Relaxed structures: Mg(OH)2 on BiTeI

In the stack, the two sheets are strained by up to about 3% to share a cell.

The stack (Bi7H26I7Mg13O26Te7), relaxed in r2SCAN+rVV10:
86
Lattice="11.3856 0 0 -5.6928 9.8602 0 0 0 24.3575" pbc="T T F"
Te 2.438 0.471 6.975
Te 9.759 1.876 6.974
Te 5.693 3.286 6.976
Te 1.628 4.696 6.975
Te -2.44 6.104 6.975
Te 4.88 7.514 6.974
Te 0.814 8.921 6.975
Bi 0 0 8.713
Bi 7.32 1.408 8.713
Bi 3.253 2.817 8.714
Bi -0.813 4.223 8.708
Bi 6.505 5.635 8.711
Bi 2.443 7.044 8.711
Bi -1.627 8.454 8.708
I 4.881 0.932 10.82
I 0.809 2.352 10.818
I 8.137 3.766 10.808
I 4.064 5.166 10.822
I -0.006 6.57 10.791
I -4.056 7.979 10.809
I 3.25 9.388 10.824
H 9.948 0.681 13.376
H 1.63 1.427 13.38
H 4.688 2.201 13.379
H 7.75 2.943 13.386
H -0.568 3.712 13.373
H 2.495 4.466 13.375
H 5.573 5.227 13.378
H -2.756 5.986 13.372
H 0.316 6.747 13.394
H 3.377 7.499 13.373
H 6.431 8.262 13.387
H -1.881 9.017 13.372
H 1.185 9.777 13.37
O 9.939 0.68 14.336
O 1.622 1.429 14.34
O 4.69 2.189 14.34
O 7.749 2.953 14.346
O -0.568 3.715 14.334
O 2.503 4.467 14.336
O 5.57 5.227 14.338
O -2.755 5.988 14.333
O 3.38 7.502 14.334
O 6.436 8.26 14.347
O -1.882 9.013 14.333
O 1.185 9.776 14.331
O 0.316 6.748 14.354
Mg 0.299 0.17 15.362
Mg 3.37 0.918 15.361
Mg 6.444 1.681 15.361
Mg 9.497 2.455 15.361
Mg 1.186 3.204 15.364
Mg 4.26 3.955 15.361
Mg 7.315 4.732 15.369
Mg -0.999 5.491 15.362
Mg 2.074 6.239 15.364
Mg 5.137 6.994 15.368
Mg -3.202 7.747 15.367
Mg -0.135 8.516 15.354
Mg 2.937 9.265 15.355
O 5.126 0.421 16.387
O 8.192 1.18 16.388
O -0.132 1.941 16.388
O 2.939 2.696 16.388
O 6.007 3.457 16.392
O -2.318 4.223 16.389
O 0.751 4.976 16.39
O 3.821 5.73 16.388
O 6.879 6.49 16.394
O -1.446 7.253 16.39
O 1.625 8.008 16.389
O 4.687 8.764 16.39
O -3.635 9.52 16.392
H 5.127 0.422 17.347
H 8.192 1.18 17.348
H -0.128 1.94 17.348
H 2.938 2.698 17.348
H -2.316 4.215 17.349
H 3.813 5.731 17.349
H -1.441 7.25 17.35
H 1.624 8.009 17.349
H 6.002 3.456 17.352
H 0.748 4.974 17.35
H 6.879 6.491 17.353
H 4.688 8.768 17.35
H -3.631 9.526 17.352
